Relaxed structures: TaTeF2

In TaTeF2, one Te atom in 8 was replaced by As, Br or Sb. All runs used one cell of 32 atoms, in which the atoms and the lattice relaxed.

TaTeF2 (P4/mmm), relaxed in rSCAN (VASP):
{"group": "P4/mmm", "cell": {"a": 4.068, "c": 5.35}, "sites": [["F", "2e", 0, 0.5, 0.5], ["Ta", "1d", 0.5, 0.5, 0.5], ["Te", "1c", 0.5, 0.5, 0]]}

As substituting for Te in TaTeF2 (P4/mmm), 1 in 8, relaxed in PBEsol (GPAW):
{"group": "I4/mmm", "cell": {"a": 11.448, "c": 10.588}, "sites": [["As", "2a", 0, 0, 0], ["F", "16k", 0.1251, 0.3749, 0.25], ["F", "16m", 0.1247, 0.1247, 0.241], ["Ta", "4d", 0, 0.5, 0.25], ["Ta", "4e", 0, 0, 0.2326], ["Ta", "8f", 0.25, 0.25, 0.25], ["Te", "2b", 0, 0, 0.5], ["Te", "4c", 0, 0.5, 0], ["Te", "8h", 0.2401, 0.2401, 0.5]]}

Br substituting for Te in TaTeF2 (P4/mmm), 1 in 8, relaxed in PBEsol (GPAW):
{"group": "I4/mmm", "cell": {"a": 11.469, "c": 10.602}, "sites": [["Br", "2a", 0, 0, 0], ["F", "16k", 0.125, 0.375, 0.25], ["F", "16m", 0.1245, 0.1245, 0.2422], ["Ta", "4d", 0, 0.5, 0.25], ["Ta", "4e", 0, 0, 0.2532], ["Ta", "8f", 0.25, 0.25, 0.25], ["Te", "2b", 0, 0, 0.5], ["Te", "4c", 0, 0.5, 0], ["Te", "8h", 0.2366, 0.2366, 0.5]]}

Sb substituting for Te in TaTeF2 (P4/mmm), 1 in 8, relaxed in PBEsol (GPAW):
{"group": "I4/mmm", "cell": {"a": 11.441, "c": 10.682}, "sites": [["F", "16k", 0.1251, 0.3749, 0.25], ["F", "16m", 0.1251, 0.1251, 0.2563], ["Sb", "2a", 0, 0, 0], ["Ta", "4d", 0, 0.5, 0.25], ["Ta", "4e", 0, 0, 0.2518], ["Ta", "8f", 0.25, 0.25, 0.25], ["Te", "2b", 0, 0, 0.5], ["Te", "4c", 0, 0.5, 0], ["Te", "8h", 0.2327, 0.2327, 0]]}

Sb substituting for Te in TaTeF2 (P4/mmm), 1 in 8, relaxed in rSCAN (VASP):
{"group": "I4/mmm", "cell": {"a": 11.488, "c": 10.714}, "sites": [["F", "16k", 0.1251, 0.3749, 0.25], ["F", "16m", 0.1251, 0.1251, 0.2544], ["Sb", "2a", 0, 0, 0], ["Ta", "4d", 0, 0.5, 0.25], ["Ta", "4e", 0, 0, 0.2494], ["Ta", "8f", 0.25, 0.25, 0.25], ["Te", "2b", 0, 0, 0.5], ["Te", "4c", 0, 0.5, 0], ["Te", "8h", 0.2382, 0.2382, 0]]}
